Relaxed surfaces of YTh4N5 (R-3m)

Miller indices refer to the conventional cell with roughly a = 3.6 Å, c = 44.3 Å. A slab's termination, or an adsorbate's site, needn't be the most stable one. Unless it was free, the lattice is the bulk crystal's, which may come from another functional.

A (1 0 -1 10) slab (20 N, 16 Th and 4 Y atoms), relaxed in r2SCAN:
40
Lattice="3.6224 0 0 0 18.0996 0 0 0 23.3977" pbc="T T F"
Th 1.811 9.002 7.87
N 0 10.849 7.939
Th 1.811 12.668 7.872
Th 1.811 16.358 7.885
N 0 0.003 8.048
N 0 3.626 8.049
Th 1.811 5.321 7.959
N 0 7.147 7.965
N 0 14.522 7.995
Y 1.811 1.843 8.093
N 1.811 8.986 10.201
N 1.811 12.663 10.202
N 1.811 16.319 10.193
N 1.811 1.886 10.347
N 1.811 5.336 10.335
Th 0 10.829 10.439
Th 0 0.049 10.504
Y 0 3.584 10.488
Th 0 7.193 10.46
Th 0 14.481 10.475
Th 1.811 1.82 12.937
Y 1.811 5.429 12.909
Th 1.811 8.964 12.893
Th 1.811 12.632 12.923
Th 1.811 16.283 12.958
N 0 3.677 13.062
N 0 7.127 13.051
N 0 0.027 13.197
N 0 10.794 13.205
N 0 14.449 13.196
N 1.811 5.387 15.349
Y 0 7.17 15.305
N 1.811 1.866 15.433
Th 0 3.692 15.439
N 1.811 9.01 15.35
N 1.811 12.591 15.403
Th 0 0.011 15.528
Th 0 10.755 15.513
Th 0 14.444 15.526
N 1.811 16.264 15.459

A (10-17) slab (40 N, 32 Th and 8 Y atoms), relaxed in r2SCAN:
80
Lattice="3.6224 0 0 0 32.9745 0 0 0 26.8638" pbc="T T F"
Th 1.811 21.784 8.013
Th 0 5.47 8.147
N 0 20.464 8.087
N 1.811 7.164 8.305
N 0 23.651 8.597
Th 1.811 25.383 8.734
Th 0 8.86 8.762
N 1.811 10.567 9.165
N 0 27.028 9.175
Y 0 12.302 9.495
Y 1.811 28.8 9.493
N 1.811 14.051 9.696
N 0 30.55 9.696
Th 0 15.73 9.838
Th 1.811 32.226 9.833
N 0 0.966 10.131
N 1.811 17.437 10.107
Th 0 19.398 10.14
Th 1.811 2.904 10.227
N 1.811 21.27 10.408
N 0 4.651 10.478
Th 1.811 6.537 10.893
Th 0 23.06 10.983
N 0 8.428 11.124
N 1.811 24.884 11.052
Th 1.811 10.165 11.619
Th 0 26.666 11.621
N 0 12.005 11.743
N 1.811 28.497 11.736
Y 1.811 13.668 12.108
Y 0 30.157 12.104
N 0 15.422 12.199
N 1.811 31.902 12.199
Th 0 0.765 12.577
N 1.811 2.55 12.613
Th 1.811 17.27 12.566
N 0 19.046 12.659
Th 0 4.349 13.052
Th 1.811 20.83 13.112
N 1.811 6.157 13.389
N 0 22.639 13.475
Th 0 7.966 13.752
Th 1.811 24.447 13.812
N 1.811 9.75 14.205
Th 0 11.526 14.298
N 0 26.246 14.251
Th 1.811 28.031 14.286
N 1.811 13.375 14.665
N 0 29.869 14.665
Y 0 15.128 14.756
Y 1.811 31.613 14.76
N 0 0.299 15.127
N 1.811 16.791 15.121
Th 1.811 2.13 15.242
Th 0 18.632 15.245
N 1.811 20.368 15.739
N 0 3.912 15.811
Th 1.811 5.736 15.881
Th 0 22.259 15.971
N 1.811 24.145 16.386
N 0 7.526 16.455
Th 0 25.892 16.637
Th 1.811 9.399 16.724
N 1.811 27.831 16.733
N 0 11.359 16.756
Th 1.811 13.066 17.026
Th 0 29.545 17.031
N 0 14.745 17.168
N 1.811 31.221 17.168
Y 1.811 16.495 17.368
Y 0 32.97 17.37
N 1.811 1.768 17.689
N 0 18.229 17.699
Th 0 3.413 18.129
Th 1.811 19.937 18.102
N 1.811 5.145 18.267
N 0 21.632 18.559
Th 1.811 23.326 18.716
N 1.811 8.332 18.776
Th 0 7.012 18.85

A (10-14) slab (20 N, 16 Th and 4 Y atoms), relaxed in r2SCAN:
40
Lattice="3.6224 0 0 0 15.354 0 0 0 28.3427" pbc="T T F"
N 0 8.203 8.27
Th 1.811 9.537 8.43
Th 0 3.45 9.095
N 0 11.155 9.328
N 1.811 4.971 9.628
Y 1.811 12.784 9.937
Th 0 6.831 10.1
N 0 14.36 10.476
N 1.811 8.601 10.686
Th 1.811 0.697 10.838
N 0 2.509 11.263
Th 0 10.243 11.556
Th 1.811 4.229 12.053
N 1.811 11.986 12.108
N 0 5.968 12.608
Y 0 13.63 12.755
N 1.811 15.302 13.21
Th 1.811 7.65 13.281
Th 0 1.69 13.779
N 0 9.401 13.889
N 1.811 3.389 14.454
Th 1.811 11.101 14.563
Th 0 5.14 15.062
N 0 12.843 15.133
Y 1.811 14.514 15.587
N 1.811 6.823 15.734
N 0 0.804 16.234
Th 0 8.561 16.29
Th 1.811 2.548 16.787
N 1.811 10.281 17.08
Th 0 12.093 17.504
N 0 4.19 17.657
N 1.811 13.784 17.867
Th 1.811 5.959 18.243
Y 0 0.007 18.406
N 0 7.819 18.714
N 1.811 1.635 19.015
Th 1.811 9.34 19.248
Th 0 3.253 19.912
N 1.811 4.587 20.072
